Relaxed structures: NaGeP

In NaGeP, every Na atom was replaced by Li, K or In. Each began in the structure of NaGeP, and the atoms and the lattice relaxed within its symmetry.

NaGeP (P63mc), relaxed in PBEsol (VASP):
{"group": "P6_3mc", "cell": {"a": 3.617, "c": 11.328}, "sites": [["Ge", "2a", 0, 0, 0.2097], ["Na", "2b", "1/3", "2/3", 0.001], ["P", "2b", "1/3", "2/3", 0.3135]]}

LiGeP (P63mc), relaxed in PBEsol (VASP):
{"group": "P6_3mc", "cell": {"a": 3.557, "c": 10.021}, "sites": [["Ge", "2a", 0, 0, 0.2014], ["Li", "2b", "1/3", "2/3", 0.0003], ["P", "2b", "1/3", "2/3", 0.3225]]}

KGeP (P63mc), relaxed in PBEsol (VASP):
{"group": "P6_3mc", "cell": {"a": 3.724, "c": 12.308}, "sites": [["Ge", "2a", 0, 0, 0.2156], ["K", "2b", "1/3", "2/3", 0.0002], ["P", "2b", "1/3", "2/3", 0.3084]]}

InGeP (P63mc), relaxed in PBEsol (VASP):
{"group": "P6_3mc", "cell": {"a": 3.643, "c": 10.958}, "sites": [["Ge", "2a", 0, 0, 0.2047], ["In", "2b", "1/3", "2/3", 0.9997], ["P", "2b", "1/3", "2/3", 0.3198]]}

InGeP (P63mc), held on the lattice of NaGeP, relaxed in r2SCAN (VASP):
{"group": "P6_3mc", "cell": {"a": 3.642, "c": 11.224}, "sites": [["Ge", "2a", 0, 0, 0.2072], ["In", "2b", "1/3", "2/3", 0.0006], ["P", "2b", "1/3", "2/3", 0.3165]]}

InGeP (P63mc), held on the lattice of NaGeP, relaxed in PBEsol (VASP):
{"group": "P6_3mc", "cell": {"a": 3.618, "c": 11.321}, "sites": [["Ge", "2a", 0, 0, 0.207], ["In", "2b", "1/3", "2/3", 0.0001], ["P", "2b", "1/3", "2/3", 0.3171]]}
